Relaxed surfaces of WIr7N16 (P1)

Miller indices refer to the conventional cell with roughly a = 6.9 Å, b = 5.7 Å, c = 6.9 Å, alpha = 114.2°, beta = 89.3°, gamma = 65.8°. A slab's termination, or an adsorbate's site, needn't be the most stable one. Unless it was free, the lattice is the bulk crystal's, which may come from another functional.

A (001) slab (14 Ir, 32 N and 2 W atoms, net moment 1.6 μB), relaxed in r2SCAN with the first 18 atoms held:
48
Lattice="5.7256 0 0 2.8103 6.3064 0 0 0 26.6544" pbc="T T F"
N 5.683 1.326 11.361
N 2.891 1.144 11.51
Ir 1.3 0.034 12.206
Ir 5.578 3.202 12.187
Ir 2.98 3.115 12.262
Ir 7.243 6.278 12.279
N 5.635 5.172 12.98
N 2.867 4.989 13.125
N 1.441 2.634 13.53
N 4.314 2.565 13.718
N 1.419 1.226 13.827
N 4.347 1.175 14.016
N 5.656 5.158 14.422
N 2.872 5.002 14.546
W 6.907 3.787 15.237
Ir 2.744 0.696 15.287
Ir 5.875 0.653 15.353
Ir 4.369 3.8 15.358
N 1.413 1.395 6.347
N 1.43 1.651 7.422
N 4.263 1.177 7.562
N 7.059 6.294 7.71
N 2.871 3.809 8.528
N 5.664 3.761 8.562
W 4.242 2.627 8.905
Ir 1.441 2.48 9.219
Ir 2.736 5.634 9.207
Ir 5.766 5.611 9.259
N 5.66 1.279 9.986
N 2.911 1.205 10.07
N 4.218 5.144 10.497
N 7.159 5.058 10.63
N 4.247 3.708 10.764
N 7.159 3.635 10.93
N 2.809 2.638 16.124
N 5.749 2.503 16.265
N 4.28 0.133 16.639
N 1.496 0.069 16.788
N 7.112 5.042 16.97
N 4.296 5.005 17.081
N 2.84 2.635 17.526
N 5.725 2.465 17.675
Ir 1.562 1.267 18.403
Ir 4.162 1.281 18.379
Ir 2.778 4.564 18.36
Ir 5.741 4.435 18.454
N 5.705 0.143 18.935
N 5.707 6.234 19.044
